Relaxed structures from a DFT study of the reaction O-Si(nPr)Cl2* + H → O-SiCl2* + C3H8 (ligand's removal by a hydrogen atom; following O-H* + Si(nPr)Cl3 → O-Si(nPr)Cl2* + HCl; the grafted Si is bonded to one O of the surface) on α-cristobalite SiO2(101) with 4.9 single silanols per nm²

They can include metastable forms and reference structures, such as a clean host or a free molecule. Learned potentials proposed many of the starting structures, and made any amorphous part.

A slab (C3Cl2H23O64Si33, net moment 1 μB), relaxed in r2SCAN+rVV10 with the first 40 atoms held:
125
Lattice="12.8567 0 0 -2.0524 12.6918 0 0 0 25" pbc="T T F"
H 7.08 2.814 6
H 3.353 5.987 6
H -0.375 9.16 6
H 8.755 12.333 6
H 1.73 0.184 6.474
H 10.859 3.357 6.474
H 7.132 6.53 6.474
H 3.405 9.703 6.474
O 5.86 1.102 7.332
O 2.133 4.275 7.332
O 11.262 7.448 7.332
O 7.535 10.621 7.332
Si 6.589 2.542 7.355
Si 2.862 5.715 7.355
Si -0.866 8.888 7.355
Si 8.264 12.061 7.355
Si 2.254 0.295 7.843
O 9.267 0.518 7.774
Si 11.383 3.467 7.843
O 5.539 3.691 7.774
Si 7.656 6.64 7.843
O 1.812 6.864 7.774
Si 3.929 9.813 7.843
O 10.941 10.037 7.774
O 0 2.816 7.898
O 9.129 5.989 7.898
O 5.402 9.162 7.898
O 1.675 12.335 7.898
Si 5.232 0.017 8.345
O 2.383 1.84 8.29
Si 1.505 3.19 8.345
O 11.512 5.013 8.29
Si 10.634 6.363 8.345
O 7.785 8.186 8.29
Si 6.907 9.536 8.345
O 4.058 11.358 8.29
O 7.806 2.577 8.414
O 4.078 5.75 8.414
O 0.351 8.923 8.414
O 9.481 12.096 8.414
Si 10.775 11.239 8.846
Si 9.109 1.72 8.852
O 10.408 2.678 8.862
Si 5.378 4.892 8.853
O 6.68 5.847 8.863
Si 1.65 8.063 8.853
O 2.951 9.022 8.865
O -0.773 12.187 8.866
O 5.244 0.629 9.843
O 1.53 3.836 9.818
O 10.676 7.013 9.819
O 6.918 10.174 9.827
O 1.458 7.481 10.349
O 10.524 10.665 10.333
O 8.948 1.153 10.354
O 5.193 4.313 10.351
O 0.136 2.13 11.245
O 9.218 5.335 11.204
Si 4.616 0.402 11.313
Si 0.878 3.57 11.262
Si 10 6.751 11.253
O 5.466 8.524 11.257
Si 6.263 9.935 11.28
O 1.741 11.694 11.303
O -0.164 4.756 11.603
O 8.975 7.948 11.59
O 5.263 11.148 11.638
O 3.614 1.62 11.666
Si 9.432 1.374 11.886
Si 5.688 4.534 11.879
Si 1.937 7.671 11.886
Si 11.044 10.836 11.851
O -0.346 10.175 11.983
O 10.903 0.758 12.142
O 7.161 3.919 12.113
O 3.411 7.069 12.122
O 5.806 6.101 12.239
O 9.556 2.942 12.256
O 2.035 9.239 12.272
Si 1.169 10.594 12.334
O -1.65 12.388 12.269
O 5.775 0.387 12.436
Si 12.458 1.097 12.383
O 2.049 3.624 12.373
Si 8.704 4.307 12.354
O 11.156 6.761 12.388
Si 4.953 7.465 12.379
O 7.438 9.93 12.391
Si -0.387 5.886 12.743
Si 8.747 9.058 12.749
O 8.37 0.621 12.831
Si 3.368 2.778 12.774
O 4.649 3.761 12.848
O 0.887 6.879 12.833
O 10.023 10.053 12.832
Si 5.084 12.269 12.803
O -0.148 1.775 13.845
O 8.918 5.022 13.807
O 1.264 11.231 13.823
O 5.128 8.115 13.856
H 0.77 1.778 14.154
O 2.955 2.151 14.214
H 9.813 4.955 14.169
O -0.744 5.168 14.162
H 8.692 7.393 14.243
H 6.029 8.214 14.189
O 8.438 8.32 14.165
H -0.354 4.304 14.335
O 5.009 11.614 14.273
H 4.569 10.767 14.402
H -0.696 8.986 14.484
H 3.539 1.546 14.687
H 9.598 11.855 14.944
Si 1.286 10.912 15.409
C -0.993 9.171 15.523
H 10.775 9.272 15.496
Cl 2.681 9.447 15.73
H -1.016 11.347 15.691
H -1.075 7.063 16.013
C -0.399 10.501 16.028
Cl 1.985 12.615 16.334
H 0.461 7.817 16.416
C -0.617 7.978 16.39
H -0.414 10.537 17.122
H -0.958 8.128 17.417

A slab (Cl2H15O64Si33, net moment 1 μB), relaxed in r2SCAN+rVV10 with the first 40 atoms held:
114
Lattice="12.8567 0 0 -2.0524 12.6918 0 0 0 25" pbc="T T F"
H 7.08 2.814 6
H 3.353 5.987 6
H -0.375 9.16 6
H 8.755 12.333 6
H 1.73 0.184 6.474
H 10.859 3.357 6.474
H 7.132 6.53 6.474
H 3.405 9.703 6.474
O 5.86 1.102 7.332
O 2.133 4.275 7.332
O 11.262 7.448 7.332
O 7.535 10.621 7.332
Si 6.589 2.542 7.355
Si 2.862 5.715 7.355
Si -0.866 8.888 7.355
Si 8.264 12.061 7.355
Si 2.254 0.295 7.843
O 9.267 0.518 7.774
Si 11.383 3.467 7.843
O 5.539 3.691 7.774
Si 7.656 6.64 7.843
O 1.812 6.864 7.774
Si 3.929 9.813 7.843
O 10.941 10.037 7.774
O 0 2.816 7.898
O 9.129 5.989 7.898
O 5.402 9.162 7.898
O 1.675 12.335 7.898
Si 5.232 0.017 8.345
O 2.383 1.84 8.29
Si 1.505 3.19 8.345
O 11.512 5.013 8.29
Si 10.634 6.363 8.345
O 7.785 8.186 8.29
Si 6.907 9.536 8.345
O 4.058 11.358 8.29
O 7.806 2.577 8.414
O 4.078 5.75 8.414
O 0.351 8.923 8.414
O 9.481 12.096 8.414
Si 10.775 11.237 8.847
Si 9.104 1.719 8.851
O 10.409 2.672 8.864
Si 5.38 4.893 8.852
O 6.682 5.849 8.862
Si 1.651 8.066 8.853
O 2.952 9.022 8.863
O -0.776 12.189 8.867
O 5.244 0.649 9.832
O 1.52 3.796 9.841
O 10.674 7.01 9.82
O 6.94 10.186 9.818
O 8.903 1.142 10.345
O 10.53 10.652 10.332
O 5.207 4.328 10.354
O 1.469 7.499 10.356
O 9.29 5.284 11.218
O 5.504 8.497 11.211
Si 4.609 0.413 11.296
O 0.11 2.151 11.343
Si 0.899 3.567 11.309
Si 10.02 6.728 11.261
Si 6.281 9.918 11.261
O 1.746 11.697 11.263
O -0.117 4.778 11.643
O 8.964 7.897 11.608
O 5.256 11.108 11.617
O 3.609 1.626 11.66
Si 9.406 1.316 11.873
Si 5.718 4.539 11.879
Si 1.963 7.702 11.887
Si 11.051 10.803 11.853
O -0.327 10.172 11.977
O 10.875 0.667 12.06
O 7.192 3.925 12.097
O 3.437 7.094 12.112
O 9.555 2.874 12.277
O 5.827 6.104 12.265
O 2.068 9.269 12.277
Si 1.184 10.614 12.321
O -1.672 12.357 12.283
O 5.781 0.392 12.404
Si 12.409 1.048 12.383
O 2.072 3.599 12.417
Si 8.742 4.266 12.362
O 11.182 6.774 12.386
Si 4.983 7.474 12.361
O 7.451 9.921 12.378
Si 8.746 9.03 12.747
O 8.366 0.544 12.835
Si 3.415 2.77 12.8
O 4.685 3.761 12.841
Si -0.352 5.925 12.763
O 0.923 6.914 12.843
O 10.039 10.004 12.828
Si 5.049 12.225 12.777
O 8.957 4.97 13.817
O 5.181 8.188 13.813
O 1.255 11.291 13.786
O -0.221 1.706 13.864
H 9.856 4.924 14.173
O -0.718 5.249 14.2
H 6.075 8.155 14.181
O 8.387 8.323 14.168
O 4.816 11.518 14.214
O 3.265 2.129 14.279
H 8.733 7.437 14.323
H 4.882 10.558 14.267
H 2.395 1.814 14.54
H -0.18 4.511 14.498
H 12.482 1.132 14.619
Si 1.672 11.706 15.285
Cl -0.076 12.39 16.185
Cl 2.299 10.026 16.284

A slab (Cl2H15O64Si33, net moment 1 μB), relaxed in r2SCAN+rVV10 with the first 40 atoms held:
114
Lattice="12.8567 0 0 -2.0524 12.6918 0 0 0 25" pbc="T T F"
H 7.08 2.814 6
H 3.353 5.987 6
H -0.375 9.16 6
H 8.755 12.333 6
H 1.73 0.184 6.474
H 10.859 3.357 6.474
H 7.132 6.53 6.474
H 3.405 9.703 6.474
O 5.86 1.102 7.332
O 2.133 4.275 7.332
O 11.262 7.448 7.332
O 7.535 10.621 7.332
Si 6.589 2.542 7.355
Si 2.862 5.715 7.355
Si -0.866 8.888 7.355
Si 8.264 12.061 7.355
Si 2.254 0.295 7.843
O 9.267 0.518 7.774
Si 11.383 3.467 7.843
O 5.539 3.691 7.774
Si 7.656 6.64 7.843
O 1.812 6.864 7.774
Si 3.929 9.813 7.843
O 10.941 10.037 7.774
O 0 2.816 7.898
O 9.129 5.989 7.898
O 5.402 9.162 7.898
O 1.675 12.335 7.898
Si 5.232 0.017 8.345
O 2.383 1.84 8.29
Si 1.505 3.19 8.345
O 11.512 5.013 8.29
Si 10.634 6.363 8.345
O 7.785 8.186 8.29
Si 6.907 9.536 8.345
O 4.058 11.358 8.29
O 7.806 2.577 8.414
O 4.078 5.75 8.414
O 0.351 8.923 8.414
O 9.481 12.096 8.414
Si 10.774 11.238 8.846
Si 9.106 1.72 8.85
O 10.409 2.674 8.863
Si 5.38 4.894 8.851
O 6.681 5.849 8.863
Si 1.65 8.065 8.854
O 2.952 9.021 8.865
O -0.773 12.186 8.867
O 5.249 0.627 9.843
O 1.535 3.806 9.836
O 10.675 7.013 9.818
O 6.929 10.179 9.822
O 8.916 1.148 10.346
O 10.519 10.668 10.335
O 5.204 4.321 10.351
O 1.455 7.495 10.355
O 9.265 5.295 11.202
O 5.49 8.499 11.226
Si 4.628 0.378 11.311
O 0.14 2.092 11.26
Si 0.895 3.525 11.286
Si 10.019 6.726 11.258
Si 6.275 9.916 11.27
O 1.771 11.658 11.288
O -0.14 4.714 11.639
O 8.974 7.901 11.612
O 5.261 11.115 11.633
O 3.619 1.587 11.675
Si 9.425 1.338 11.872
Si 5.714 4.534 11.873
Si 1.944 7.665 11.89
Si 11.04 10.804 11.855
O -0.341 10.157 11.963
O 10.894 0.699 12.068
O 7.186 3.917 12.1
O 3.425 7.067 12.097
O 9.567 2.899 12.266
O 5.82 6.097 12.26
O 2.038 9.226 12.313
Si 1.169 10.58 12.328
O -1.653 12.352 12.309
O 5.789 0.372 12.432
Si 12.433 1.054 12.377
O 2.059 3.55 12.41
Si 8.735 4.278 12.354
O 11.185 6.742 12.378
Si 4.965 7.463 12.363
O 7.447 9.91 12.382
O 8.378 0.579 12.83
Si 3.411 2.749 12.786
O 4.678 3.748 12.834
Si -0.367 5.866 12.757
O 0.916 6.848 12.834
Si 8.745 9.027 12.756
O 10.031 10.009 12.831
Si 5.086 12.235 12.798
O -0.248 1.736 13.846
O 8.945 4.99 13.806
O 5.127 8.153 13.827
O 1.252 11.251 13.808
H 9.841 4.938 14.168
O -0.736 5.177 14.186
H 6.023 8.199 14.185
O 8.397 8.311 14.173
H 0.558 1.518 14.328
O 3.125 2.116 14.257
H 8.711 7.409 14.302
H 4.686 10.645 14.319
O 4.977 11.56 14.259
H -0.334 4.325 14.384
H 3.865 1.847 14.808
Si 0.394 11.72 15.096
Cl -0.695 10.137 15.804
Cl 1.738 12.361 16.51

A slab (Cl2H15O64Si33, net moment 1 μB), relaxed in r2SCAN+rVV10 with the first 40 atoms held:
114
Lattice="12.8567 0 0 -2.0524 12.6918 0 0 0 25" pbc="T T F"
H 7.08 2.814 6
H 3.353 5.987 6
H -0.375 9.16 6
H 8.755 12.333 6
H 1.73 0.184 6.474
H 10.859 3.357 6.474
H 7.132 6.53 6.474
H 3.405 9.703 6.474
O 5.86 1.102 7.332
O 2.133 4.275 7.332
O 11.262 7.448 7.332
O 7.535 10.621 7.332
Si 6.589 2.542 7.355
Si 2.862 5.715 7.355
Si -0.866 8.888 7.355
Si 8.264 12.061 7.355
Si 2.254 0.295 7.843
O 9.267 0.518 7.774
Si 11.383 3.467 7.843
O 5.539 3.691 7.774
Si 7.656 6.64 7.843
O 1.812 6.864 7.774
Si 3.929 9.813 7.843
O 10.941 10.037 7.774
O 0 2.816 7.898
O 9.129 5.989 7.898
O 5.402 9.162 7.898
O 1.675 12.335 7.898
Si 5.232 0.017 8.345
O 2.383 1.84 8.29
Si 1.505 3.19 8.345
O 11.512 5.013 8.29
Si 10.634 6.363 8.345
O 7.785 8.186 8.29
Si 6.907 9.536 8.345
O 4.058 11.358 8.29
O 7.806 2.577 8.414
O 4.078 5.75 8.414
O 0.351 8.923 8.414
O 9.481 12.096 8.414
Si 10.775 11.238 8.848
Si 9.108 1.72 8.853
O 10.408 2.677 8.862
Si 5.379 4.893 8.853
O 6.68 5.848 8.863
Si 1.651 8.064 8.853
O 2.951 9.023 8.864
O -0.773 12.187 8.866
O 5.238 0.629 9.843
O 1.526 3.834 9.821
O 10.668 7.011 9.819
O 6.931 10.183 9.82
O 10.533 10.663 10.338
O 8.935 1.15 10.354
O 5.195 4.323 10.355
O 1.466 7.485 10.351
O 0.118 2.138 11.245
O 9.218 5.335 11.217
O 5.464 8.525 11.224
Si 4.608 0.415 11.313
Si 0.868 3.573 11.265
Si 9.995 6.755 11.257
Si 6.259 9.937 11.261
O 1.727 11.709 11.317
O -0.168 4.765 11.606
O 8.969 7.953 11.591
O 5.25 11.147 11.602
O 3.614 1.639 11.66
Si 9.415 1.363 11.888
Si 5.684 4.547 11.885
Si 1.937 7.682 11.889
Si 11.034 10.84 11.863
O -0.354 10.187 12.019
O 10.888 0.753 12.135
O 7.154 3.931 12.126
O 3.415 7.094 12.138
O 5.804 6.115 12.249
O 9.535 2.93 12.262
O 2.031 9.252 12.271
Si 1.164 10.604 12.346
O -1.663 12.396 12.267
O 5.773 0.404 12.43
Si 12.44 1.102 12.381
O 2.036 3.622 12.38
Si 8.701 4.306 12.366
O 11.155 6.772 12.385
Si 4.961 7.486 12.368
O 7.423 9.939 12.383
Si -0.39 5.898 12.746
Si 8.732 9.066 12.746
O 8.358 0.594 12.83
Si 3.363 2.789 12.777
O 0.889 6.886 12.83
O 10.008 10.058 12.838
Si 5.063 12.251 12.781
O 4.637 3.781 12.85
O -0.178 1.779 13.843
O 8.923 5.011 13.82
O 5.179 8.178 13.826
O 1.282 11.243 13.84
H 0.731 1.76 14.174
O 2.972 2.152 14.218
H 9.821 4.954 14.175
O -0.748 5.192 14.168
H 6.085 8.175 14.166
O 8.381 8.331 14.155
O 4.897 11.535 14.219
H 8.714 7.436 14.287
H 4.867 10.573 14.257
H -0.344 4.34 14.362
H 3.585 1.58 14.693
Si 1.424 10.966 15.425
Cl 2.621 9.343 15.764
Cl 2.277 12.643 16.273
